Relaxed surfaces of Nb7Cu3O19 (R-3c)

Miller indices refer to the conventional cell with roughly a = 6.2 Å, c = 60.7 Å. A slab's termination, or an adsorbate's site, needn't be the most stable one. Unless it was free, the lattice is the bulk crystal's, which may come from another functional.

A (11-20) slab (24 Cu, 56 Nb and 152 O atoms), relaxed in r2SCAN+U with the first 104 atoms held:
232
Lattice="10.8236 0 0 3.6079 20.2379 0 0 0 28.9051" pbc="T T F"
O 6.878 5.059 11.654
O 11.162 5.059 11.654
Nb 7.072 3.167 11.761
Nb 10.971 3.167 11.769
Nb 7.068 6.952 11.769
Nb 10.967 6.952 11.761
O 6.745 1.139 11.922
O 11.294 8.98 11.922
Nb 3.603 3.167 12.017
Nb 3.612 6.952 12.017
O 4.097 13.242 12.111
O 6.744 13.242 12.142
O 4.08 17.115 12.142
O 6.726 17.115 12.111
O 3.906 1.139 12.22
O 3.608 5.059 12.239
O 3.309 8.98 12.22
Cu 0 0 12.89
Nb 5.412 0 12.89
O 1.804 2.837 12.89
O 5.412 3.196 12.89
O 1.804 6.923 12.89
O 5.412 7.282 12.89
Nb 1.804 10.119 12.89
Cu 7.216 10.119 12.89
O 9.02 12.956 12.89
O 12.628 13.315 12.89
O 9.02 17.042 12.89
O 12.628 17.401 12.89
O 10.824 15.178 13.541
O 10.352 3.123 13.639
O 7.687 6.996 13.639
O 11.122 11.258 13.561
O 10.525 19.099 13.561
O 7.705 3.123 13.67
O 10.334 6.996 13.67
Nb 10.819 13.286 13.764
Nb 10.828 17.071 13.764
O 3.137 11.258 13.859
O 7.686 19.099 13.859
Nb 3.465 13.286 14.02
Nb 7.364 13.286 14.012
Nb 3.46 17.071 14.012
Nb 7.359 17.071 14.02
O 3.27 15.178 14.127
O 7.554 15.178 14.127
O 7.388 11.258 14.376
O 5.394 13.242 14.418
O 5.429 17.115 14.418
O 3.436 19.099 14.376
Cu 2.706 0 14.453
Cu 8.118 0 14.453
O 5.584 1.139 14.529
O 3.59 3.123 14.487
O 3.626 6.996 14.487
O 1.632 8.98 14.529
Cu 4.51 10.119 14.453
Cu 9.922 10.119 14.453
O 1.466 5.059 14.778
O 5.75 5.059 14.778
Nb 1.661 3.167 14.885
Nb 5.56 3.167 14.893
Nb 1.656 6.952 14.893
Nb 5.555 6.952 14.885
O 1.333 1.139 15.046
O 5.882 8.98 15.046
Nb 9.015 3.167 15.141
Nb 9.024 6.952 15.141
O 9.509 13.242 15.235
O 12.138 17.115 15.235
O 9.318 1.139 15.344
O 8.721 8.98 15.344
O 12.156 13.242 15.266
O 9.491 17.115 15.266
O 9.02 5.059 15.364
Nb 0 0 16.015
Cu 5.412 0 16.015
O 7.216 2.837 16.015
O 10.824 3.196 16.015
O 7.216 6.923 16.015
O 10.824 7.282 16.015
Cu 1.804 10.119 16.015
Nb 7.216 10.119 16.015
O 3.608 12.956 16.015
O 7.216 13.315 16.015
O 3.608 17.042 16.015
O 7.216 17.401 16.015
O 5.71 11.258 16.685
O 5.412 15.178 16.666
O 5.113 19.099 16.685
O 2.293 3.123 16.794
O 4.94 3.123 16.764
O 2.276 6.996 16.764
O 4.922 6.996 16.794
Nb 5.407 13.286 16.888
Nb 5.416 17.071 16.888
O 8.549 11.258 16.983
O 13.098 19.099 16.983
Nb 8.876 13.286 17.144
Nb 12.775 13.286 17.136
Nb 8.872 17.071 17.136
Nb 12.771 17.071 17.144
O 8.682 15.178 17.251
O 12.966 15.178 17.251
O 6.12 7.009 6.859
O 10.555 3.066 7.349
O 7.31 2.852 7.388
O 9.23 7.276 7.575
O 2.663 2.962 7.705
O 3.479 7.221 8.092
Nb 8.966 2.772 8.286
O 1.246 5.428 8.263
O 11.905 8.953 8.343
O 4.927 1.358 8.411
O 5.327 4.814 8.384
Nb 5.42 6.859 8.399
Cu 10.036 9.414 8.404
Cu 3.066 0.988 8.483
O 1.218 0.63 8.555
Nb 1.284 3.548 8.586
O 8.259 9.951 8.555
O 9.2 0.886 8.694
Nb 5.769 3.029 8.692
Nb 1.759 7.225 8.741
O 9.051 4.643 8.885
O 5.655 8.87 8.898
Nb 8.988 6.485 9.092
O 7.152 6.851 9.612
O 7.276 13.309 9.64
O 3.559 17.084 9.615
Nb 6.877 9.947 9.712
Cu 12.235 10.209 9.712
O 3.698 13.167 9.702
O 7.049 17.321 9.686
Cu 5.04 0.046 9.757
Nb 10.741 0.422 9.771
O 10.627 2.616 9.764
O 7.321 2.781 9.807
O 10.698 7.125 9.8
O 5.607 11.317 10.281
O 5.417 15.22 10.419
O 4.888 3.114 10.518
O 2.065 3.314 10.49
Nb 5.198 17.245 10.541
O 5.031 19.15 10.48
O 4.767 6.899 10.579
O 2.149 7.096 10.561
Nb 5.604 13.402 10.557
O 13.097 19.161 10.586
O 10.656 13.191 10.703
O 11.035 17.203 10.685
O 8.523 11.262 10.821
O 8.726 15.262 10.833
Nb 8.829 13.127 10.902
O 12.901 15.167 10.873
Nb 12.828 17.185 10.9
Nb 13.181 13.322 10.952
Nb 8.397 17.049 10.958
Cu 2.752 0.094 11.12
Cu 9.934 10.089 11.188
O 12.777 11.286 11.187
O 8.848 19.086 11.214
Cu 8.11 -0.001 11.284
Cu 4.398 10.212 11.253
O 8.973 6.912 11.399
O 7.079 8.941 11.397
O 0.327 1.135 11.539
O 9.002 3.183 11.572
O 10.806 13.302 17.333
O 2.131 11.254 17.366
O 10.777 17.031 17.506
O 8.883 19.06 17.508
Cu 9.914 10.118 17.621
Cu 2.594 0.093 17.652
O 10.973 1.167 17.718
O 7.045 8.967 17.691
Cu 11.738 20.208 17.717
Cu 4.556 10.213 17.785
Nb 6.593 6.93 17.947
Nb 7.025 3.008 18.003
Nb 11.377 3.203 17.953
O 11.097 5.048 18.032
Nb 11.024 7.066 18.005
O 6.719 1.143 18.084
O 6.922 5.143 18.072
O 8.852 3.072 18.202
O 9.231 7.084 18.22
Nb 3.8 3.283 18.348
O 11.293 9.042 18.319
O 6.571 17.018 18.326
O 3.953 17.215 18.344
Nb 3.394 7.126 18.364
O 3.227 9.031 18.426
O 6.692 13.233 18.387
O 3.869 13.433 18.415
O 3.613 5.102 18.486
O 3.803 1.198 18.624
Cu 6.844 10.165 19.149
Nb 12.545 10.541 19.134
O 12.43 12.735 19.141
O 9.125 12.9 19.098
O 12.502 17.244 19.105
Cu 10.431 0.09 19.193
O 1.894 3.048 19.203
O 5.245 7.202 19.219
Nb 8.681 20.066 19.193
O 5.472 3.19 19.265
O 1.756 6.965 19.29
O 8.956 16.97 19.293
Nb 10.792 16.604 19.813
O 10.855 14.762 20.02
O 7.459 18.989 20.007
O 11.004 11.005 20.211
Nb 7.573 13.148 20.213
Nb 3.562 17.344 20.164
O 3.022 10.749 20.35
Nb 3.088 13.667 20.319
O 10.063 20.07 20.35
Cu 4.87 11.107 20.422
O 6.731 11.477 20.494
O 7.131 14.933 20.521
Nb 7.224 16.978 20.506
Cu 11.84 19.533 20.501
Nb 10.77 12.891 20.619
O 3.05 15.547 20.642
O 13.709 19.072 20.562
O 5.283 17.34 20.813
O 4.467 13.081 21.2
O 11.033 17.395 21.33
O 9.114 12.971 21.517
O 12.359 13.185 21.556
O 7.924 17.128 22.046

A (01-12) slab (12 Cu, 28 Nb and 76 O atoms), relaxed in r2SCAN+U with the first 44 atoms held:
116
Lattice="6.249 0 0 0 20.557 0 0 0 25.4967" pbc="T T F"
O 0.779 1.577 11.039
O 2.345 11.856 11.039
O 2.454 7.522 11.066
O 0.671 17.801 11.066
O 3.125 1.21 11.47
O 0 11.489 11.47
O 4.093 9.734 11.635
O 5.281 20.012 11.635
Nb 5.12 1.51 11.669
O 0.749 5.387 11.736
Nb 4.254 11.788 11.669
O 2.376 15.666 11.736
O 5.012 3.339 12.193
O 3.125 5.232 12.187
O 4.361 13.617 12.193
O 0 15.511 12.187
Nb 5.127 5.235 12.338
Nb 4.246 15.514 12.338
O 4.763 7.228 12.718
Cu 0 8.379 12.748
Nb 3.125 8.379 12.748
O 4.61 17.506 12.718
Nb 0 18.657 12.748
Cu 3.125 18.657 12.748
O 1.486 9.53 12.779
O 1.639 19.809 12.779
Nb 2.003 1.244 13.159
Nb 1.122 11.523 13.159
O 0 1.247 13.309
O 1.888 3.141 13.303
O 3.125 11.525 13.309
O 1.237 13.419 13.303
O 3.873 1.092 13.761
Nb 1.995 4.97 13.827
O 5.5 11.371 13.761
Nb 1.129 15.248 13.827
O 2.156 7.024 13.861
O 0.968 17.302 13.861
O 0 5.269 14.026
O 3.125 15.548 14.026
O 3.795 9.236 14.43
O 5.578 19.514 14.43
O 3.904 4.902 14.458
O 5.47 15.18 14.458
O 2.344 19.842 6.247
Cu 0.609 20.394 6.579
O 4.649 12.208 6.73
O 5.188 0.554 6.964
O 5.113 4.161 7.617
Nb 3.477 20.253 7.563
O 4.106 14.904 7.712
O 3.226 1.722 7.83
Nb 5.183 2.364 8.008
Nb 3.959 12.989 8.075
O 2.183 12.399 8.313
O 4.246 18.543 8.283
O 0.706 2.064 8.467
O 3.135 6.024 8.611
O 5.276 7.786 8.589
Nb 5.112 6 8.691
Nb 4.274 16.503 8.698
O 6.205 16.605 8.659
O 0.703 5.7 9.213
O 0.68 10.251 9.197
O 2.456 20.398 9.195
O 2.472 16.525 9.297
O 4.888 12.276 9.625
Nb 2.242 1.883 9.746
Nb 0.894 11.966 9.713
O 4.672 2.037 9.788
O 0.727 14.081 9.844
O 2.487 3.664 10.013
Cu 4.918 19.197 9.965
Cu 1.409 8.776 10.071
Cu 4.934 8.903 10.081
Cu 1.618 19.014 10.05
Nb 2.287 5.644 10.286
Nb 0.835 15.864 10.278
O 4.731 15.862 10.423
O 4.649 5.583 10.464
O 1.524 0.896 15.033
O 1.606 11.174 15.073
Nb 5.411 0.836 15.211
Nb 3.96 11.172 15.218
Cu 4.742 8.023 15.447
Cu 1.81 18.133 15.415
Cu 4.534 18.26 15.426
O 5.612 2.815 15.484
Cu 1.793 7.839 15.532
O 1.547 4.443 15.709
O 3.852 12.956 15.653
Nb 5.366 4.596 15.751
Nb 4.018 15.07 15.784
O 1.763 14.761 15.872
O 5.597 10.511 16.2
O 3.827 0.78 16.284
O 5.58 6.638 16.302
O 3.804 16.785 16.3
Nb 1.987 0.479 16.805
O 3.08 10.431 16.838
Nb 1.149 10.534 16.799
O 0.01 0.456 16.886
O 2.151 19.25 16.908
O 3.83 4.415 17.03
O 1.122 8.493 17.214
O 5.307 14.637 17.184
Nb 0.834 14.047 17.422
Nb 2.059 4.115 17.489
O 0.102 4.757 17.667
O 0.982 12.132 17.785
O 1.988 2.319 17.88
Nb 0.352 6.783 17.934
O 2.064 5.925 18.533
O 1.524 14.828 18.766
Cu 3.734 6.643 18.918
O 5.469 7.194 19.25

A (01-18) slab (18 Cu, 42 Nb and 114 O atoms), relaxed in r2SCAN+U with the first 82 atoms held:
174
Lattice="6.249 0 0 0 24.8564 0 0 0 28.9681" pbc="T T F"
O 4.361 1.688 11.822
Nb 5.127 11.81 11.796
O 1.888 14.117 11.822
Nb 1.122 24.239 11.796
O 3.125 11.748 11.933
O 3.125 24.177 11.933
O 2.454 9.199 11.965
O 3.795 21.627 11.965
O 2.376 3.735 12.287
Cu 1.562 7.575 12.281
Cu 4.687 7.575 12.281
O 0.749 11.415 12.275
O 3.873 16.163 12.287
Cu 1.562 20.003 12.281
Cu 4.687 20.003 12.281
O 5.5 23.843 12.275
O 0 3.402 12.628
O 0.671 5.951 12.597
O 0 15.83 12.628
O 5.578 18.379 12.597
O 1.237 1.034 12.74
O 5.012 13.462 12.74
Nb 4.246 3.34 12.766
Nb 2.003 15.768 12.766
O 4.721 10.631 13.374
Nb 2.251 10.675 13.389
O 1.528 23.059 13.374
Nb 3.998 23.103 13.389
Nb 1.129 2.461 13.997
O 4.61 4.977 13.963
Nb 5.12 14.89 13.997
O 1.639 17.405 13.963
O 5.281 7.705 14.06
O 0.968 20.134 14.06
O 3.125 2.647 14.305
O 3.125 15.075 14.305
O 0.779 9.878 14.43
O 5.47 22.307 14.43
O 5.47 2.13 14.538
Nb 0 6.004 14.484
Cu 3.125 6.004 14.484
O 2.473 12.218 14.484
O 0.779 14.558 14.538
Nb 0 18.432 14.484
Cu 3.125 18.432 14.484
O 3.776 24.646 14.484
O 3.125 9.362 14.663
O 3.125 21.79 14.663
O 0.968 4.303 14.909
O 5.281 16.731 14.909
O 1.639 7.031 15.005
Nb 5.12 9.547 14.971
O 4.61 19.459 15.005
Nb 1.129 21.975 14.971
Nb 3.998 1.333 15.579
O 1.528 1.377 15.594
Nb 2.251 13.762 15.579
O 4.721 13.805 15.594
Nb 2.003 8.668 16.203
O 5.012 10.975 16.228
Nb 4.246 21.097 16.203
O 1.237 23.403 16.228
O 0 8.606 16.34
O 0 21.035 16.34
O 5.578 6.057 16.371
O 0.671 18.485 16.371
O 5.5 0.593 16.693
Cu 1.562 4.433 16.687
Cu 4.687 4.433 16.687
O 3.873 8.273 16.681
O 0.749 13.021 16.693
Cu 1.562 16.861 16.687
Cu 4.687 16.861 16.687
O 2.376 20.701 16.681
O 3.125 0.26 17.035
O 3.795 2.809 17.004
O 3.125 12.688 17.035
O 2.454 15.237 17.004
O 1.888 10.32 17.146
O 4.361 22.748 17.146
Nb 1.122 0.198 17.172
Nb 5.127 12.626 17.172
O 5.832 1.844 7.47
O 0.417 14.272 7.47
O 2.45 1.956 7.577
O 3.799 14.384 7.577
Nb 4.179 2.704 7.893
Nb 2.07 15.132 7.893
O 4.204 4.57 8.153
O 2.045 16.998 8.153
Nb 0.997 1.55 8.906
Nb 5.252 13.978 8.906
O 1.826 8.426 9.204
O 4.423 20.855 9.204
O 4.228 2.067 9.513
O 2.021 14.495 9.513
O 2.26 11.015 9.598
O 3.989 23.443 9.598
O 0.829 3.054 9.821
Nb 4.294 5.682 9.831
O 6.247 5.754 9.804
O 5.42 15.482 9.821
Nb 1.955 18.11 9.831
O 0.002 18.182 9.804
Cu 0.161 9.179 9.85
Cu 6.088 21.607 9.85
O 6.106 0.303 10.011
O 2.286 0.577 9.985
O 0.143 12.731 10.011
O 3.963 13.005 9.985
Nb 3.014 9.377 10.176
Nb 3.235 21.806 10.176
O 2.479 5.332 10.303
O 3.77 17.76 10.303
O 4.192 7.531 10.389
O 4.896 10.211 10.417
O 2.057 19.959 10.389
O 1.353 22.639 10.417
Nb 4.207 0.287 10.596
Nb 2.042 12.715 10.596
O 4.772 4.494 11.197
Nb 0.855 4.64 11.191
O 1.477 16.922 11.197
Nb 5.394 17.069 11.191
O 1.55 7.611 17.794
O 4.699 20.039 17.794
Nb 5.387 7.519 17.95
Nb 0.862 19.948 17.95
Nb 1.955 11.81 18.334
Nb 4.294 24.239 18.334
O 1.551 1.638 18.391
O 4.698 14.067 18.391
O 2.12 4.495 18.508
O 4.129 16.923 18.508
O 3.81 6.643 18.625
O 2.439 19.072 18.625
O 6.183 11.624 18.658
O 0.066 24.052 18.658
Cu 0.216 2.82 18.958
O 5.352 9.025 19.006
Cu 6.033 15.248 18.958
O 0.897 21.453 19.006
Nb 3.359 2.916 19.137
Nb 1.983 6.336 19.142
Nb 2.89 15.344 19.137
Nb 4.266 18.764 19.142
O 0.064 6.288 19.158
O 6.185 18.716 19.158
O 4.224 1.085 19.334
O 3.426 11.159 19.254
O 2.025 13.513 19.334
O 2.823 23.587 19.254
O 4.927 3.761 19.387
O 1.322 16.189 19.387
Nb 5.208 10.565 20.3
Nb 1.041 22.993 20.3
Cu 5.629 0.807 20.558
Cu 0.62 13.235 20.558
O 2.602 2.961 20.795
O 2.171 7.187 20.835
O 3.647 15.389 20.795
O 4.078 19.615 20.835
O 0.736 9.993 20.9
O 5.513 22.421 20.9
Cu 1.676 1.43 21.129
Cu 4.573 13.858 21.129
O 5.383 12.215 21.207
O 0.866 24.644 21.207
O 3.961 9.701 21.424
O 2.288 22.129 21.424
Nb 2.18 8.94 21.615
Nb 4.069 21.369 21.615
O 1.885 8.749 23.272
O 4.364 21.177 23.272

A (1 0 -1 16) slab (24 Cu, 56 Nb and 152 O atoms), relaxed in r2SCAN+U with the first 84 atoms held:
232
Lattice="6.249 0 0 0 35.2512 0 0 0 27.0091" pbc="T T F"
O 1.486 4.648 11.343
O 4.763 22.273 11.343
O 5.47 8.481 11.607
O 2.376 15.15 11.554
O 0.779 26.107 11.607
O 3.873 32.776 11.554
Nb 1.129 9.024 11.935
O 0 15.494 11.884
Nb 4.246 15.632 11.945
Nb 5.12 26.65 11.935
O 0 33.12 11.884
Nb 2.003 33.258 11.945
O 3.125 8.718 12.122
O 3.125 26.343 12.122
O 3.795 6.021 12.306
O 2.454 23.647 12.306
O 2.454 2.249 12.442
Cu 0 4.135 12.374
Nb 3.125 4.135 12.374
O 0.651 12.948 12.374
O 3.795 19.874 12.442
Cu 0 21.76 12.374
Nb 3.125 21.76 12.374
O 5.598 30.573 12.374
O 3.125 17.177 12.626
O 3.125 34.803 12.626
Nb 4.246 10.263 12.803
Nb 1.129 16.871 12.814
Nb 2.003 27.889 12.803
Nb 5.12 34.496 12.814
O 0 10.401 12.864
O 0 28.026 12.864
O 5.47 17.414 13.141
O 0.779 35.04 13.141
O 2.376 10.745 13.195
O 3.873 28.371 13.195
O 4.763 3.622 13.405
O 1.486 21.248 13.405
O 4.361 14.701 13.604
O 1.888 32.327 13.604
O 0.968 8.128 13.783
O 5.281 25.753 13.783
Nb 2.251 0.836 13.929
O 4.721 0.85 13.885
Cu 1.562 6.35 13.928
Cu 4.687 6.35 13.928
Nb 0.873 11.865 13.926
O 1.528 18.476 13.885
Nb 3.998 18.462 13.929
Cu 1.562 23.976 13.928
Cu 4.687 23.976 13.928
Nb 5.376 29.49 13.926
O 4.653 11.85 13.97
O 1.596 29.476 13.97
O 2.156 4.573 14.072
O 4.093 22.198 14.072
O 1.237 15.625 14.251
O 5.012 33.25 14.251
O 4.61 9.079 14.45
O 1.639 26.704 14.45
O 0.749 1.956 14.66
O 2.345 12.912 14.714
O 5.5 19.581 14.66
O 3.904 30.538 14.714
O 3.125 2.3 14.991
Nb 4.254 13.456 15.042
O 3.125 19.925 14.991
Nb 1.995 31.081 15.042
Nb 5.127 2.438 15.052
Nb 1.122 20.063 15.052
O 0 13.149 15.229
O 0 30.774 15.229
O 0.671 10.452 15.413
O 5.578 28.078 15.413
O 5.578 6.68 15.549
Nb 0 8.566 15.481
Cu 3.125 8.566 15.481
O 3.776 17.379 15.481
O 0.671 24.305 15.549
Nb 0 26.192 15.481
Cu 3.125 26.192 15.481
O 2.473 35.004 15.481
O 0 3.983 15.733
O 0 21.609 15.733
O 0.885 2.504 6.439
O 5.364 20.129 6.439
O 1.852 9.677 7.098
O 4.397 27.303 7.098
O 4.493 5.867 7.375
O 1.756 23.492 7.375
O 5.48 16.746 7.539
O 0.769 34.372 7.539
O 5.363 10.201 7.646
O 0.886 27.827 7.646
Cu 4.646 15.142 7.714
Cu 1.603 32.768 7.714
Nb 3.541 9.605 7.888
Nb 2.708 27.231 7.888
Nb 1.345 2.886 8.028
Nb 4.904 20.512 8.028
O 3.151 3.512 8.131
O 3.098 21.138 8.131
O 1.19 6.902 8.171
O 3.881 13.527 8.154
O 5.059 24.528 8.171
O 2.368 31.153 8.154
O 4.492 0.155 8.302
O 1.757 17.781 8.302
Cu 2.385 14.768 8.433
Cu 3.864 32.394 8.433
Nb 0.762 10.725 8.54
Nb 5.487 28.351 8.54
O 0.182 4.296 8.74
Nb 4.43 4.83 8.732
O 2.892 11.127 8.726
O 6.067 21.921 8.74
Nb 1.819 22.456 8.732
O 3.357 28.753 8.726
Nb 0.187 17.233 9.01
Nb 6.062 34.858 9.01
O 0.883 1.411 9.144
O 0.143 12.349 9.128
O 5.366 19.037 9.144
O 6.106 29.975 9.128
Cu 3.243 17.164 9.203
Cu 3.006 34.79 9.203
O 3.635 8.478 9.276
O 0.747 15.237 9.278
O 2.614 26.104 9.276
O 5.502 32.863 9.278
Nb 1.081 6.026 9.647
Nb 5.168 23.651 9.647
O 3.116 5.916 9.725
O 3.133 23.542 9.725
Nb 4.056 12.586 9.821
Nb 2.193 30.212 9.821
O 5.445 6.327 10.094
O 0.954 9.887 10.13
O 0.804 23.952 10.094
O 5.295 27.512 10.13
O 4.641 16.637 10.316
O 1.608 34.263 10.316
O 2.409 12.913 10.486
O 3.84 30.539 10.486
O 4.188 3.702 10.798
O 4.895 13.914 10.823
O 2.061 21.328 10.798
O 1.354 31.54 10.823
Cu 1.635 1.633 10.872
Cu 4.769 1.907 10.888
Nb 3.957 7.332 10.916
Nb 0.848 14.086 10.854
Cu 4.614 19.259 10.872
Cu 1.48 19.532 10.888
Nb 2.292 24.958 10.916
Nb 5.401 31.712 10.854
O 5.309 0.114 10.987
O 1.576 7.401 10.98
O 0.94 17.74 10.987
O 4.673 25.027 10.98
O 4.383 11.057 11.073
O 1.866 28.682 11.073
Nb 1.987 3.604 15.889
O 3.136 14.857 15.884
Nb 4.262 21.229 15.889
O 3.113 32.483 15.884
Nb 1.11 14.636 15.961
Nb 5.139 32.262 15.961
O 3.88 4.162 16.313
O 5.45 15.125 16.347
O 2.369 21.788 16.313
O 0.799 32.751 16.347
O 1.69 8.038 16.521
O 4.559 25.663 16.521
O 5.068 1.565 16.78
O 4.091 12.459 16.841
O 1.181 19.19 16.78
O 2.158 30.085 16.841
O 1.575 5.284 16.987
O 4.674 22.91 16.987
Cu 1.274 11.241 17.144
Nb 3.96 16.195 17.093
O 1.602 16.262 17.108
Cu 4.975 28.867 17.144
Nb 2.289 33.82 17.093
O 4.647 33.888 17.108
Nb 5.398 5.06 17.24
Nb 0.851 22.686 17.24
O 5.383 9.008 17.305
Cu 4.976 10.853 17.261
O 0.866 26.634 17.305
Cu 1.273 28.478 17.261
O 1.549 13.515 17.363
O 4.7 31.14 17.363
O 1.763 2.547 17.452
O 4.486 20.173 17.452
O 5.486 17.24 17.806
O 0.763 34.866 17.806
Nb 5.07 0.24 18.033
Nb 1.943 6.864 17.978
Nb 1.179 17.866 18.033
Nb 4.306 24.489 17.978
O 3.86 6.208 18.088
O 2.389 23.834 18.088
O 3.146 0.137 18.477
O 5.707 3.974 18.514
O 0.101 6.711 18.512
Nb 3.285 12.984 18.511
O 3.594 14.91 18.518
O 3.103 17.763 18.477
O 0.542 21.599 18.514
O 6.148 24.337 18.512
Nb 2.964 30.609 18.511
O 2.655 32.535 18.518
Nb 1.592 1.361 18.946
Nb 4.752 7.988 18.869
Nb 4.657 18.987 18.946
Nb 1.497 25.614 18.869
O 2.825 8.223 19.02
O 1.984 11.649 18.986
O 3.424 25.849 19.02
O 4.265 29.275 18.986
Cu 0.192 11.943 19.322
Cu 6.057 29.568 19.322
O 5.968 1.044 19.491
O 4.689 12.401 19.51
O 0.281 18.669 19.491
O 1.56 30.026 19.51
O 2.27 2.051 20.346
O 3.979 19.676 20.346
O 5.315 8.547 20.371
O 0.934 26.173 20.371
